Relaxed surfaces of TiCrMn (Amm2)

Miller indices refer to the conventional cell with roughly a = 7.5 Å, b = 5.0 Å, c = 8.8 Å. A slab's termination, or an adsorbate's site, needn't be the most stable one. Unless it was free, the lattice is the bulk crystal's, which may come from another functional.

A (100) slab (32 Cr, 32 Mn and 32 Ti atoms), relaxed in r2SCAN with the first 44 atoms held:
96
Lattice="8.5419 0 0 0 9.8659 0 0 0 30.2723" pbc="T T F"
Ti 0.043 0 11.758
Ti 4.314 2.466 11.758
Ti 0.043 4.933 11.758
Ti 4.314 7.399 11.758
Mn 4.23 0 13.188
Cr 2.174 1.205 13.188
Cr 6.445 1.261 13.188
Mn 8.501 2.466 13.188
Cr 2.174 3.728 13.188
Cr 6.445 3.672 13.188
Mn 4.23 4.933 13.188
Cr 2.174 6.138 13.188
Cr 6.445 6.194 13.188
Mn 8.501 7.399 13.188
Cr 6.445 8.605 13.188
Cr 2.174 8.661 13.188
Ti 0.043 0 14.618
Ti 4.314 2.466 14.618
Ti 0.043 4.933 14.618
Ti 4.314 7.399 14.618
Cr 5.692 0 15.136
Cr 1.421 2.466 15.136
Cr 5.692 4.933 15.136
Cr 1.421 7.399 15.136
Ti 2.787 0 15.625
Ti 7.058 2.466 15.625
Ti 2.787 4.933 15.625
Ti 7.058 7.399 15.625
Mn 7.183 0 17.081
Mn 0.688 1.217 17.081
Mn 4.959 1.25 17.081
Mn 2.912 2.466 17.081
Mn 0.688 3.716 17.081
Mn 4.959 3.683 17.081
Mn 7.183 4.933 17.081
Mn 0.688 6.15 17.081
Mn 4.959 6.183 17.081
Mn 2.912 7.399 17.081
Mn 0.688 8.649 17.081
Mn 4.959 8.616 17.081
Ti 2.787 0 18.537
Ti 7.058 2.466 18.537
Ti 2.787 4.933 18.537
Ti 7.058 7.399 18.537
Cr 1.055 7.419 7.222
Cr 5.326 9.847 7.222
Ti 2.54 0.075 8.019
Ti 6.81 7.324 8.019
Ti 6.879 2.488 8.055
Ti 2.608 4.912 8.055
Mn 2.889 2.464 9.239
Mn 7.16 4.936 9.239
Mn 2.9 7.414 9.155
Mn 7.171 9.852 9.155
Mn 4.937 1.272 9.308
Mn 0.678 3.706 9.321
Mn 4.949 3.693 9.321
Mn 0.666 6.127 9.308
Mn 4.929 8.604 9.34
Mn 0.658 8.661 9.339
Mn 0.668 1.233 9.368
Mn 4.939 6.166 9.368
Ti 7.069 2.454 10.749
Ti 2.798 4.946 10.749
Ti 7.055 7.41 10.765
Ti 2.784 9.855 10.765
Cr 5.708 0.006 11.212
Cr 1.442 2.474 11.239
Cr 5.713 4.926 11.239
Cr 1.437 7.394 11.212
Cr 5.717 0.009 18.985
Cr 1.446 7.39 18.985
Cr 1.435 2.432 19.09
Cr 5.705 4.968 19.09
Ti 4.356 2.453 19.566
Ti 0.085 4.946 19.566
Ti 4.28 7.419 19.583
Ti 0.009 9.846 19.583
Mn 0.004 7.446 20.938
Mn 4.275 9.819 20.938
Cr 6.475 1.196 20.995
Mn 8.478 2.43 21.046
Cr 2.255 3.661 21.022
Cr 6.526 3.738 21.022
Mn 4.207 4.969 21.046
Cr 2.204 6.203 20.995
Cr 2.201 1.046 21.052
Cr 6.471 6.354 21.052
Cr 2.096 8.554 21.213
Cr 6.367 8.712 21.214
Ti 4.242 2.369 22.278
Ti 8.513 5.03 22.278
Ti 4.273 7.47 22.343
Ti 0.003 9.795 22.343
Cr 1.385 2.499 23.051
Cr 5.655 4.901 23.051

A (211) slab (32 Cr, 32 Mn and 32 Ti atoms), relaxed in r2SCAN with the first 36 atoms held:
96
Lattice="9.8639 0 0 4.93 11.5592 0 0 0 26.0297" pbc="T T F"
Ti 7.358 10.419 10.991
Ti 12.29 10.419 10.991
Mn 4.943 2.659 11.121
Mn 9.875 2.659 11.121
Cr 4.933 0.278 11.583
Cr 9.865 0.278 11.583
Cr 7.398 6.056 11.585
Cr 12.33 6.056 11.585
Cr 4.909 9.439 12.033
Cr 9.841 9.439 12.033
Ti 2.517 1.681 12.2
Ti 7.448 1.681 12.2
Mn 3.726 4.217 12.54
Mn 6.107 4.195 12.52
Mn 8.658 4.217 12.54
Mn 11.039 4.195 12.52
Ti 4.982 6.8 12.925
Ti 9.913 6.8 12.925
Ti 7.358 8.493 13.105
Ti 12.29 8.493 13.105
Mn 6.197 11.066 13.515
Cr 8.58 11.054 13.504
Mn 11.129 11.066 13.515
Cr 13.512 11.054 13.504
Ti 4.893 2.017 13.869
Ti 9.825 2.017 13.869
Mn 7.408 5.817 13.998
Mn 12.34 5.817 13.998
Cr 2.466 3.436 14.46
Cr 7.398 3.436 14.46
Cr 4.931 9.213 14.462
Cr 9.863 9.213 14.462
Cr 2.444 1.038 14.91
Cr 7.376 1.038 14.91
Ti 4.982 4.839 15.077
Ti 9.913 4.839 15.077
Ti 2.673 2.17 7.516
Ti 7.605 2.17 7.516
Cr 3.785 4.539 7.605
Cr 8.717 4.539 7.605
Mn 6.344 4.709 7.603
Mn 11.276 4.709 7.603
Mn 7.479 10.901 8.09
Mn 12.411 10.901 8.09
Ti 5.009 7.313 8.257
Ti 9.941 7.313 8.257
Cr 5.104 2.811 8.62
Cr 10.036 2.811 8.62
Cr 7.496 8.598 8.623
Cr 12.428 8.598 8.623
Cr 7.395 6.194 9.146
Cr 12.327 6.194 9.146
Ti 5.002 10.105 9.389
Ti 9.934 10.105 9.389
Mn 3.637 1.007 9.577
Mn 8.569 1.007 9.577
Mn 1.333 1.001 9.725
Mn 6.264 1.001 9.725
Ti 2.583 3.593 10.052
Ti 7.515 3.593 10.052
Ti 4.895 5.332 10.185
Ti 9.827 5.332 10.185
Cr 6.117 7.908 10.631
Cr 11.049 7.908 10.631
Mn 3.742 7.906 10.661
Mn 8.674 7.906 10.661
Mn 3.641 7.353 15.386
Mn 6.197 7.397 15.433
Mn 8.573 7.353 15.386
Mn 11.129 7.397 15.433
Ti 7.437 9.952 15.795
Ti 12.369 9.952 15.795
Ti 4.858 0.109 15.982
Ti 9.79 0.109 15.982
Mn 3.738 2.683 16.442
Cr 6.043 2.691 16.354
Mn 8.67 2.683 16.442
Cr 10.975 2.691 16.354
Ti 2.36 5.167 16.714
Ti 7.292 5.167 16.714
Mn 4.938 9.071 16.865
Mn 9.87 9.071 16.865
Cr 2.337 0.845 17.416
Cr 7.269 0.845 17.416
Cr 4.849 6.704 17.442
Cr 9.781 6.704 17.442
Ti 7.386 8.016 17.826
Ti 12.318 8.016 17.826
Cr 4.707 4.4 17.979
Cr 9.639 4.4 17.979
Mn 6.056 10.513 18.438
Mn 10.988 10.513 18.438
Mn 8.569 10.638 18.429
Mn 13.501 10.638 18.429
Ti 4.813 1.56 18.497
Ti 9.745 1.56 18.497

A (102) slab (24 Cr, 24 Mn and 24 Ti atoms), relaxed in r2SCAN with the first 24 atoms held:
72
Lattice="4.9329 0 0 0 17.7612 0 0 0 25.3875" pbc="T T F"
Ti 0 1.485 11.095
Mn 2.466 7.532 11.139
Ti 2.466 10.366 11.095
Mn 0 16.413 11.139
Cr 2.466 5.11 11.511
Cr 0 13.99 11.511
Mn 2.466 2.699 11.855
Ti 0 8.749 11.949
Mn 0 11.58 11.855
Ti 2.466 17.629 11.949
Ti 0 3.993 12.47
Ti 2.466 12.873 12.47
Mn 1.217 6.463 13.089
Mn 3.716 6.463 13.089
Mn 1.25 15.343 13.089
Mn 3.683 15.343 13.089
Cr 2.466 8.521 13.382
Cr 0 17.401 13.382
Cr 1.261 1.71 13.658
Cr 3.672 1.71 13.658
Cr 1.205 10.591 13.658
Cr 3.728 10.591 13.658
Ti 2.466 4.142 14.293
Ti 0 13.022 14.293
Mn 2.466 0.889 7.247
Mn 0 9.77 7.247
Ti 2.466 3.566 7.551
Ti 0 12.447 7.551
Cr 0 7.146 7.749
Cr 2.466 16.027 7.749
Mn 0 4.739 7.955
Mn 2.466 13.619 7.955
Ti 0 1.979 8.26
Ti 2.466 10.859 8.26
Ti 2.466 5.97 8.809
Ti 0 14.851 8.809
Mn 1.236 8.547 9.349
Mn 3.697 8.547 9.349
Mn 1.23 17.428 9.349
Mn 3.703 17.428 9.349
Cr 2.466 1.687 9.667
Cr 0 10.568 9.667
Cr 1.195 3.767 9.928
Cr 3.737 3.767 9.928
Cr 1.271 12.648 9.928
Cr 3.662 12.648 9.928
Ti 0 6.188 10.568
Ti 2.466 15.069 10.568
Ti 0 8.342 14.816
Ti 2.466 17.222 14.816
Mn 0 5.482 14.892
Mn 2.466 14.362 14.892
Cr 0 3.064 15.18
Cr 2.466 11.944 15.18
Mn 0 0.645 15.64
Ti 2.466 6.721 15.637
Mn 2.466 9.526 15.64
Ti 0 15.602 15.637
Ti 2.466 1.958 16.194
Ti 0 10.839 16.194
Mn 1.251 4.3 16.845
Mn 3.682 4.3 16.845
Mn 1.216 13.181 16.845
Mn 3.717 13.181 16.845
Cr 0 6.467 17.143
Cr 2.466 15.348 17.143
Cr 1.182 8.661 17.405
Cr 3.751 8.661 17.405
Cr 1.284 17.542 17.405
Cr 3.649 17.542 17.405
Ti 0 2.257 17.838
Ti 2.466 11.138 17.838

A (101) slab (16 Cr, 16 Mn and 16 Ti atoms, net moment 0.6 μB), relaxed in r2SCAN with the first 18 atoms held:
48
Lattice="4.9329 0 0 0 11.558 0 0 0 25.9246" pbc="T T F"
Ti 2.466 5.79 10.952
Mn 0 2.059 11.056
Cr 0 4.451 11.511
Cr 2.466 10.228 11.509
Mn 0 6.864 11.944
Ti 2.466 3.084 12.057
Cr 1.205 0.539 12.441
Cr 3.728 0.539 12.441
Ti 0 9.559 12.82
Ti 2.466 7.752 13.104
Mn 1.25 5.22 13.443
Mn 3.683 5.22 13.443
Ti 0 2.634 13.83
Mn 2.466 10.46 13.933
Cr 2.466 1.294 14.388
Cr 0 7.072 14.386
Mn 2.466 3.707 14.821
Ti 0 11.485 14.934
Ti 2.466 2.444 7.497
Mn 1.236 0.035 7.612
Mn 3.697 0.035 7.612
Mn 2.466 5.261 7.955
Ti 0 8.916 8.254
Cr 0 1.865 8.615
Cr 2.466 7.584 8.575
Mn 2.466 10.034 9.016
Ti 0 6.16 9.25
Cr 1.284 3.72 9.552
Cr 3.649 3.72 9.552
Ti 2.466 1.191 9.971
Ti 0 10.889 10.226
Mn 1.216 8.373 10.58
Mn 3.717 8.373 10.58
Cr 1.257 8.936 15.294
Cr 3.676 8.936 15.294
Ti 2.466 6.436 15.679
Ti 0 4.569 15.948
Mn 1.2 2.046 16.329
Mn 3.733 2.046 16.329
Ti 2.466 11.051 16.585
Mn 0 7.288 16.858
Cr 2.466 3.934 17.298
Cr 0 9.739 17.333
Ti 2.466 8.404 17.661
Mn 0 0.511 17.883
Cr 1.218 5.775 18.271
Cr 3.715 5.775 18.271
Ti 0 3.335 18.396
